Relaxed surfaces of Co5Pt2 (C2/m)

Miller indices refer to the conventional cell with roughly a = 8.2 Å, b = 3.7 Å, c = 5.8 Å, beta = 98.5°. A slab's termination, or an adsorbate's site, needn't be the most stable one. Unless it was free, the lattice is the bulk crystal's, which may come from another functional.

A (112) slab (25 Co and 10 Pt atoms, net moment 52.8 μB), relaxed in r2SCAN:
35
Lattice="4.4876 0 0 2.1741 9.0761 0 0 0 22.7193" pbc="T T F"
Pt 2.992 2.576 7.067
Pt 2.935 7.72 7.09
Co 0.733 1.307 7.228
Co 5.222 3.881 7.236
Co 3.055 5.154 7.221
Co 5.186 6.426 7.227
Co 5.229 9.05 7.212
Co 3.737 1.289 9.193
Co 1.506 2.573 9.19
Co 3.728 3.858 9.177
Co 3.738 6.435 9.219
Co 5.881 7.78 9.217
Pt 1.473 5.138 9.269
Pt 3.67 9.059 9.285
Co 2.229 1.273 11.333
Pt 4.473 2.559 11.289
Co 4.374 5.214 11.338
Co 0 0 11.36
Co 2.287 3.862 11.381
Pt 2.189 6.517 11.43
Co 4.432 7.803 11.386
Pt 2.992 0.017 13.434
Co 0.78 1.296 13.502
Co 2.924 2.641 13.501
Pt 5.189 3.938 13.451
Co 2.934 5.218 13.542
Co 5.155 6.503 13.53
Co 2.924 7.787 13.526
Co 1.433 0.026 15.507
Co 1.476 2.65 15.492
Co 3.607 3.922 15.499
Co 1.44 5.195 15.484
Co 5.928 7.769 15.491
Pt 3.726 1.356 15.629
Pt 3.67 6.5 15.652

A (31-1) slab (25 Co and 10 Pt atoms, net moment 52.4 μB), relaxed in r2SCAN:
35
Lattice="6.8446 0 0 3.392 5.9259 0 0 0 22.7934" pbc="T T F"
Pt 4.871 1.651 7.113
Pt 5.352 4.266 7.1
Co 2.894 3.39 7.205
Co 0.082 0.092 7.264
Co 2.452 0.819 7.258
Co 7.315 2.549 7.265
Co 7.794 5.068 7.269
Co 3.907 0.561 9.24
Co 6.334 1.411 9.239
Co 6.784 3.96 9.21
Co 4.89 5.612 9.25
Pt 1.93 2.206 9.31
Co 4.423 3.081 9.264
Pt 9.27 4.832 9.297
Co 3.874 4.48 11.342
Co 5.39 0.252 11.42
Co 0.991 1.097 11.397
Co 3.437 1.941 11.373
Pt 5.864 2.751 11.404
Pt 6.355 5.369 11.389
Co 8.345 3.64 11.451
Co 7.329 2.507 13.544
Pt 2.949 3.288 13.497
Co 7.795 5.039 13.53
Pt 3.444 5.914 13.484
Co 2.492 0.783 13.554
Co 4.919 1.633 13.553
Co 5.435 4.16 13.584
Co 6.374 1.374 15.536
Co 1.9 2.102 15.529
Co 4.424 3.052 15.524
Co 4.903 5.57 15.528
Co 9.325 4.73 15.588
Pt 3.955 0.543 15.681
Pt 6.867 3.853 15.694

A (001) slab (10 Co and 4 Pt atoms, net moment 21.3 μB), relaxed in r2SCAN:
14
Lattice="3.6545 0 0 -1.8272 4.0987 0 0 0 24.8427" pbc="T T F"
Co 1.827 3.215 7.352
Pt 1.827 0.791 7.846
Co 0 2.426 8.735
Co 0 0.023 9.534
Co 1.827 1.599 10.347
Pt 0 3.234 11.156
Co 0 0.816 11.979
Co 1.827 2.404 12.864
Pt 0 4.085 13.686
Co 0 1.622 14.496
Co 1.827 3.198 15.308
Co 1.827 0.794 16.108
Pt 0 2.43 16.997
Co 0 0.005 17.49

A (111) slab (40 Co and 16 Pt atoms, net moment 85.1 μB), relaxed in r2SCAN:
56
Lattice="4.4876 0 0 1.3721 13.6478 0 0 0 25.4441" pbc="T T F"
Co 1.617 13.571 7.354
Co 2.906 5.472 7.728
Co 3.672 12.274 7.661
Pt 0.675 4.363 7.915
Pt 1.419 11.113 7.896
Co 2.886 3.188 8.431
Co 3.633 9.972 8.429
Co 0.701 1.955 8.715
Co 1.455 8.722 8.794
Pt 2.895 0.683 8.902
Pt 3.657 7.474 9
Co 1.377 6.27 9.477
Co 2.068 13.037 9.549
Co 3.692 5.02 9.922
Co 4.386 11.844 9.904
Co 1.413 3.783 10.335
Co 2.146 10.581 10.306
Pt 3.664 2.535 10.754
Pt 4.395 9.385 10.778
Co 1.399 1.331 11.082
Co 2.115 8.132 11.08
Co 3.731 0.045 11.46
Co 4.449 6.87 11.499
Pt 2.158 5.64 11.909
Pt 2.834 12.469 11.91
Co 4.409 4.429 12.31
Co 5.074 11.283 12.347
Co 2.22 3.21 12.738
Co 2.861 10.032 12.707
Co 4.494 1.959 13.097
Co 5.16 8.813 13.134
Pt 2.247 0.773 13.534
Pt 2.923 7.602 13.535
Co 5.12 6.371 13.945
Co 1.351 13.197 13.984
Co 2.966 5.11 14.364
Co 3.682 11.91 14.362
Pt 0.686 3.856 14.666
Pt 1.417 10.707 14.691
Co 2.936 2.661 15.138
Co 3.668 9.459 15.109
Co 0.695 1.398 15.54
Co 1.39 8.222 15.522
Co 3.014 0.205 15.895
Co 3.704 6.972 15.967
Pt 1.424 5.768 16.444
Pt 2.186 12.558 16.542
Co 3.627 4.52 16.65
Co 4.38 11.286 16.73
Co 1.448 3.27 17.015
Co 2.196 10.054 17.013
Pt 3.662 2.129 17.548
Pt 4.407 8.879 17.529
Co 2.175 7.77 17.716
Co 1.409 0.968 17.783
Co 4.836 13.318 18.09
